Relaxed structures: P213 PtAl(100) on P213 RuGe(100)

1 cell of PtAl(100) on 1 of RuGe(100), with [001] along [010]; the film is strained by −0.5% and −0.5% in the plane and +0.7% along its normal. The learned potential PET-MAD placed the film on the substrate, for up to three pairs of terminations. DFT then relaxed up to 6 Å on each side of the interface, with the rest of the substrate held and the rest of the film rigid, and the same atoms of each slab alone.

The interface (10 Al, 20 Ge, 10 Pt and 20 Ru atoms), relaxed in r2SCAN+rVV10:
60
Lattice="4.8428 0 0 0 4.8428 0 0 0 48" pbc="T T F"
Ge 0.853 3.149 6.622
Ru 1.576 0.739 6.721
Ge 3.991 0.745 7.347
Ru 3.17 3.103 7.605
Ru 0.627 4.194 8.925
Ge 1.654 1.68 9.011
Ge 3.212 4.062 9.873
Ru 4.229 1.804 10.033
Ru 1.807 0.633 11.264
Ge 0.792 3.213 11.448
Ge 4.051 0.792 12.286
Ru 3.042 3.042 12.457
Ru 0.621 4.222 13.699
Ge 1.629 1.629 13.87
Ge 3.213 4.051 14.707
Ru 4.222 1.8 14.878
Ru 1.8 0.621 16.12
Ge 0.792 3.213 16.291
Ge 4.051 0.792 17.129
Ru 3.042 3.042 17.3
Ru 0.621 4.222 18.541
Ge 1.629 1.629 18.712
Ge 3.213 4.051 19.55
Ru 4.222 1.8 19.721
Ru 1.8 0.621 20.963
Ge 0.792 3.213 21.134
Ge 4.051 0.792 21.971
Ru 3.042 3.042 22.142
Ru 0.621 4.222 23.384
Ge 1.629 1.629 23.555
Ge 3.215 4.051 24.394
Ru 4.225 1.799 24.565
Ru 1.805 0.623 25.794
Ge 0.793 3.217 25.958
Ge 4.055 0.785 26.825
Ru 3.037 3.047 26.97
Ru 0.662 4.183 28.21
Ge 1.6 1.645 28.379
Ge 3.232 4.092 29.24
Ru 4.152 1.754 29.322
Pt 1.632 0.703 30.743
Al 0.702 3.178 30.802
Al 4.062 0.758 31.698
Pt 3.094 3.144 31.721
Al 1.644 1.626 33.23
Pt 0.709 4.067 33.235
Al 3.142 4.056 34.145
Pt 4.07 1.64 34.157
Pt 1.659 0.714 35.678
Al 0.731 3.14 35.674
Al 4.077 0.729 36.59
Pt 3.145 3.152 36.593
Al 1.671 1.637 38.12
Pt 0.733 4.057 38.111
Pt 4.099 1.652 38.967
Al 3.145 4.087 39.035
Pt 1.651 0.777 40.566
Al 0.739 3.195 40.656
Al 4.076 0.711 41.406
Pt 3.192 3.165 41.36

The strained slab of P213 PtAl(100) alone (10 Al and 10 Pt atoms), relaxed in r2SCAN+rVV10:
20
Lattice="4.8428 0 0 0 4.8428 0 0 0 24" pbc="T T F"
Al 0.754 3.078 6.745
Pt 1.628 0.711 6.786
Al 4.062 0.747 7.465
Pt 3.178 3.167 7.582
Al 1.676 1.632 9.109
Pt 0.713 4.035 9.152
Pt 4.091 1.61 10.009
Al 3.146 4.041 10.008
Pt 1.663 0.718 11.551
Al 0.731 3.134 11.555
Al 4.083 0.712 12.456
Pt 3.151 3.136 12.459
Al 1.677 1.621 13.986
Pt 0.738 4.041 13.977
Pt 4.104 1.636 14.833
Al 3.15 4.071 14.901
Pt 1.657 0.761 16.432
Al 0.744 3.179 16.522
Pt 3.198 3.149 17.226
Al 4.082 0.695 17.272
